Relaxed surfaces of BPd9 (P-31m)

Miller indices refer to the conventional cell with roughly a = 4.9 Å, c = 6.9 Å. A slab's termination, or an adsorbate's site, needn't be the most stable one. Unless it was free, the lattice is the bulk crystal's, which may come from another functional.

A (0001) slab (2 B and 18 Pd atoms), relaxed in RPBE with the first 10 atoms held:
20
Lattice="4.9675 0 0 -2.4837 4.302 0 0 0 26.0824" pbc="T T F"
Pd 0 0 5.913
Pd 2.484 1.434 5.891
Pd 0 2.868 5.891
Pd 3.28 0 8.206
Pd 0.844 1.462 8.206
Pd -1.64 2.84 8.206
B 0 0 9.418
Pd 1.686 0 10.637
Pd -0.843 1.46 10.637
Pd 1.641 2.842 10.637
Pd 0 0 12.945
Pd 2.484 1.434 12.945
Pd 0 2.868 12.945
Pd 3.285 0 15.255
Pd 0.841 1.457 15.255
Pd -1.643 2.845 15.255
B 0 0 16.493
Pd 1.691 0 17.693
Pd -0.845 1.464 17.693
Pd 1.638 2.838 17.693
